Relaxed structures from a DFT study of H2O adsorbed on Mo(110)

They can include metastable forms and reference structures, such as a clean host or a free molecule. Learned potentials proposed many of the starting structures, and made any amorphous part.

A slab (H2Mo64O), relaxed in rev-vdW-DF2 with the first 32 atoms held:
67
Lattice="10.9074 0 0 -3.6358 10.2836 0 0 0 22.5" pbc="T T F"
Mo 0 0 6
Mo 2.727 0 6
Mo 5.454 0 6
Mo 8.181 0 6
Mo -0.909 2.571 6
Mo 1.818 2.571 6
Mo 4.545 2.571 6
Mo 7.272 2.571 6
Mo -1.818 5.142 6
Mo 0.909 5.142 6
Mo 3.636 5.142 6
Mo 6.363 5.142 6
Mo -2.727 7.713 6
Mo 0 7.713 6
Mo 2.727 7.713 6
Mo 5.454 7.713 6
Mo 0.909 1.285 8.226
Mo 3.636 1.285 8.226
Mo 6.363 1.285 8.226
Mo 9.089 1.285 8.226
Mo 0 3.856 8.226
Mo 2.727 3.856 8.226
Mo 5.454 3.856 8.226
Mo 8.181 3.856 8.226
Mo -0.909 6.427 8.226
Mo 1.818 6.427 8.226
Mo 4.545 6.427 8.226
Mo 7.272 6.427 8.226
Mo -1.818 8.998 8.226
Mo 0.909 8.998 8.226
Mo 3.636 8.998 8.226
Mo 6.363 8.998 8.226
Mo 0 0 10.46
Mo 2.727 -0.001 10.461
Mo 5.453 0.001 10.464
Mo -0.907 2.572 10.462
Mo 1.817 2.567 10.46
Mo 4.545 2.573 10.46
Mo 7.271 2.571 10.463
Mo 0.909 5.143 10.461
Mo 6.361 5.141 10.46
Mo 9.088 5.142 10.464
Mo 3.623 5.151 10.467
Mo -2.726 7.713 10.461
Mo 0.012 7.704 10.469
Mo 2.726 7.713 10.461
Mo 5.457 7.715 10.46
Mo 4.544 10.282 10.462
Mo 0.911 1.282 12.602
Mo 3.635 1.288 12.601
Mo 6.361 1.291 12.601
Mo 9.091 1.285 12.6
Mo -0.008 3.839 12.597
Mo 2.721 3.844 12.577
Mo 5.453 3.857 12.605
Mo 8.175 3.857 12.6
Mo -0.917 6.415 12.584
Mo 4.555 6.438 12.577
Mo 7.27 6.428 12.601
Mo -1.822 9.001 12.598
Mo 0.918 9.01 12.584
Mo 3.65 9.011 12.597
Mo 6.367 8.997 12.603
Mo 1.81 6.433 12.696
O 1.796 6.445 14.995
H 1.757 5.513 15.294
H 2.658 6.804 15.292

A slab (H2Mo64O), relaxed in rev-vdW-DF2 with the first 32 atoms held:
67
Lattice="10.9074 0 0 -3.6358 10.2836 0 0 0 22.5" pbc="T T F"
Mo 0 0 6
Mo 2.727 0 6
Mo 5.454 0 6
Mo 8.181 0 6
Mo -0.909 2.571 6
Mo 1.818 2.571 6
Mo 4.545 2.571 6
Mo 7.272 2.571 6
Mo -1.818 5.142 6
Mo 0.909 5.142 6
Mo 3.636 5.142 6
Mo 6.363 5.142 6
Mo -2.727 7.713 6
Mo 0 7.713 6
Mo 2.727 7.713 6
Mo 5.454 7.713 6
Mo 0.909 1.285 8.226
Mo 3.636 1.285 8.226
Mo 6.363 1.285 8.226
Mo 9.089 1.285 8.226
Mo 0 3.856 8.226
Mo 2.727 3.856 8.226
Mo 5.454 3.856 8.226
Mo 8.181 3.856 8.226
Mo -0.909 6.427 8.226
Mo 1.818 6.427 8.226
Mo 4.545 6.427 8.226
Mo 7.272 6.427 8.226
Mo -1.818 8.998 8.226
Mo 0.909 8.998 8.226
Mo 3.636 8.998 8.226
Mo 6.363 8.998 8.226
Mo 2.726 -0.001 10.461
Mo 8.181 0 10.461
Mo 10.895 0.009 10.469
Mo -0.909 2.57 10.461
Mo 1.819 2.571 10.464
Mo 4.546 2.571 10.46
Mo 7.284 2.562 10.467
Mo -1.817 5.145 10.46
Mo 0.907 5.14 10.462
Mo 3.636 5.141 10.463
Mo 6.362 5.14 10.46
Mo -2.727 7.714 10.461
Mo -0.001 7.713 10.46
Mo 2.727 7.714 10.462
Mo 5.454 7.711 10.464
Mo 1.815 10.281 10.46
Mo 0.916 1.297 12.584
Mo 3.637 1.285 12.601
Mo 6.352 1.275 12.577
Mo 0.007 3.873 12.597
Mo 2.732 3.856 12.601
Mo 5.455 3.855 12.604
Mo 8.187 3.869 12.577
Mo -0.912 6.431 12.602
Mo 1.817 6.428 12.601
Mo 4.547 6.421 12.601
Mo 7.272 6.425 12.601
Mo -1.815 8.995 12.599
Mo 0.905 8.999 12.602
Mo 3.622 8.984 12.597
Mo 6.354 8.986 12.584
Mo 9.097 1.279 12.696
O 9.094 1.264 14.996
H 8.242 0.869 15.276
H 9.09 2.196 15.297

A slab (H2Mo64O), relaxed in rev-vdW-DF2 with the first 32 atoms held:
67
Lattice="10.9074 0 0 -3.6358 10.2836 0 0 0 22.5" pbc="T T F"
Mo 0 0 6
Mo 2.727 0 6
Mo 5.454 0 6
Mo 8.181 0 6
Mo -0.909 2.571 6
Mo 1.818 2.571 6
Mo 4.545 2.571 6
Mo 7.272 2.571 6
Mo -1.818 5.142 6
Mo 0.909 5.142 6
Mo 3.636 5.142 6
Mo 6.363 5.142 6
Mo -2.727 7.713 6
Mo 0 7.713 6
Mo 2.727 7.713 6
Mo 5.454 7.713 6
Mo 0.909 1.285 8.226
Mo 3.636 1.285 8.226
Mo 6.363 1.285 8.226
Mo 9.089 1.285 8.226
Mo 0 3.856 8.226
Mo 2.727 3.856 8.226
Mo 5.454 3.856 8.226
Mo 8.181 3.856 8.226
Mo -0.909 6.427 8.226
Mo 1.818 6.427 8.226
Mo 4.545 6.427 8.226
Mo 7.272 6.427 8.226
Mo -1.818 8.998 8.226
Mo 0.909 8.998 8.226
Mo 3.636 8.998 8.226
Mo 6.363 8.998 8.226
Mo 2.726 0.002 10.465
Mo 8.181 0.008 10.473
Mo 10.901 0.006 10.462
Mo -0.903 2.573 10.461
Mo 1.819 2.569 10.465
Mo 4.552 2.566 10.462
Mo 7.273 2.563 10.473
Mo -1.815 5.146 10.459
Mo 0.907 5.14 10.463
Mo 3.637 5.139 10.461
Mo 6.359 5.145 10.452
Mo -2.727 7.716 10.461
Mo 0.002 7.715 10.463
Mo 2.724 7.709 10.459
Mo 5.457 7.71 10.451
Mo 1.812 10.282 10.461
Mo 9.122 1.24 12.646
Mo 0.874 1.292 12.603
Mo 3.671 1.28 12.603
Mo 6.331 1.331 12.644
Mo 0.007 3.859 12.611
Mo 2.726 3.854 12.594
Mo 5.468 3.871 12.611
Mo 8.194 3.909 12.554
Mo -0.899 6.432 12.602
Mo 1.808 6.423 12.601
Mo 4.556 6.408 12.603
Mo 7.263 6.448 12.603
Mo 3.623 8.947 12.555
Mo -1.816 9.001 12.594
Mo 0.902 8.996 12.611
Mo 6.348 8.986 12.61
O 7.73 1.288 14.602
H 7.784 0.481 15.162
H 7.681 2.095 15.163
